Relaxed point defects in LiMnW2O8 (C2/c)

Each is one defect in a periodic cell, named by the atoms that it adds and removes. Nearby atoms may have rearranged, and its site needn't be the most stable one. Unless it was free, the lattice is the bulk crystal's, which may come from another functional.

One W vacancy (Li8Mn8O64W15, net moment 30 μB), relaxed in r2SCAN+U:
95
Lattice="0.2849 0 9.953 -9.1542 0 4.956 -18.3084 -11.21 9.9119" pbc="T T T"
O -3.346 -0.662 2.876
Mn -4.627 -1.952 3.698
O -5.844 -0.754 4.394
O -1.261 -0.554 4.706
O -7.885 -2.261 5.544
O -3.404 -2.085 5.498
W -11.398 -6.619 6.215
Mn -9.043 -3.602 6.219
W -2.192 -1.046 6.243
W -6.759 -0.921 6.409
O -10.297 -2.19 6.839
O -10.347 -4.899 7.031
O -5.491 -2.096 7.156
O -12.366 -6.139 7.715
O -7.86 -0.736 7.719
O -3.228 -0.71 7.918
O -7.928 -3.562 8.003
O -12.623 -3.386 7.964
W -16.036 -4.619 8.737
W -11.408 -4.533 8.675
Mn -4.413 -1.976 8.706
Li -13.664 -7.423 8.759
Li -9.101 -1.798 8.752
O -14.806 -3.503 9.389
O -10.197 -3.467 9.392
O -5.461 -3.454 9.41
O -10.359 -6.207 9.537
O -5.523 -0.774 9.509
O -15.054 -6.262 9.648
O -1.148 -0.516 9.685
O -12.35 -5.008 10.206
O -17.044 -5.012 10.344
O -3.301 -2.054 10.33
O -7.88 -2.189 10.433
O -17.178 -7.811 10.524
Li -18.321 -9.592 11.029
W -6.61 -1.03 11.025
W -11.336 -6.633 11.123
W -15.957 -6.72 11.195
Li -13.665 -3.796 11.177
Mn -8.971 -3.633 11.179
W -2.071 -1.044 11.211
O -10.113 -2.182 11.846
O -14.777 -7.867 11.916
O -5.511 -2.122 11.874
O -19.298 -7.621 12.027
O -10.19 -4.913 11.992
O -19.645 -10.672 12.102
O -14.976 -5.113 12.144
O -7.611 -0.498 12.536
O -12.209 -6.112 12.692
O -16.975 -6.332 12.858
O -21.737 -9.108 12.974
O -7.769 -3.555 12.953
O -12.431 -3.405 12.992
O -16.965 -9.299 13.214
Li -13.527 -7.256 13.528
Mn -18.191 -7.552 13.65
W -11.204 -4.564 13.636
W -20.51 -10.188 13.677
W -15.853 -4.592 13.685
Li -8.713 -1.756 13.778
O -16.158 -9.786 14.091
O -24.01 -9.17 14.269
O -19.325 -9.006 14.332
O -9.993 -3.518 14.375
O -10.108 -6.305 14.5
O -14.893 -6.193 14.619
O -26.132 -10.764 15.11
O -12.1 -5.091 15.197
O -21.562 -10.556 15.295
O -17.132 -7.607 15.286
O -16.89 -4.934 15.326
O -21.72 -7.809 15.478
Mn -22.84 -9.33 16.094
Li -18.184 -9.397 16.163
W -15.856 -6.648 16.15
Li -13.505 -3.882 16.163
O -23.975 -10.658 16.649
O -14.701 -7.915 16.674
O -19.297 -7.697 16.839
O -19.589 -10.626 17.108
O -14.853 -5.16 17.113
O -16.863 -6.346 17.801
O -17.002 -9.069 17.943
O -21.755 -9.13 18.038
Mn -18.07 -7.607 18.633
W -20.455 -10.162 18.667
O -19.231 -9.018 19.338
O -25.992 -10.533 20.072
O -21.461 -10.551 20.325
O -21.462 -7.839 20.531
Mn -22.587 -9.3 21.208
O -23.851 -10.56 21.838
W -24.926 -10.282 23.532
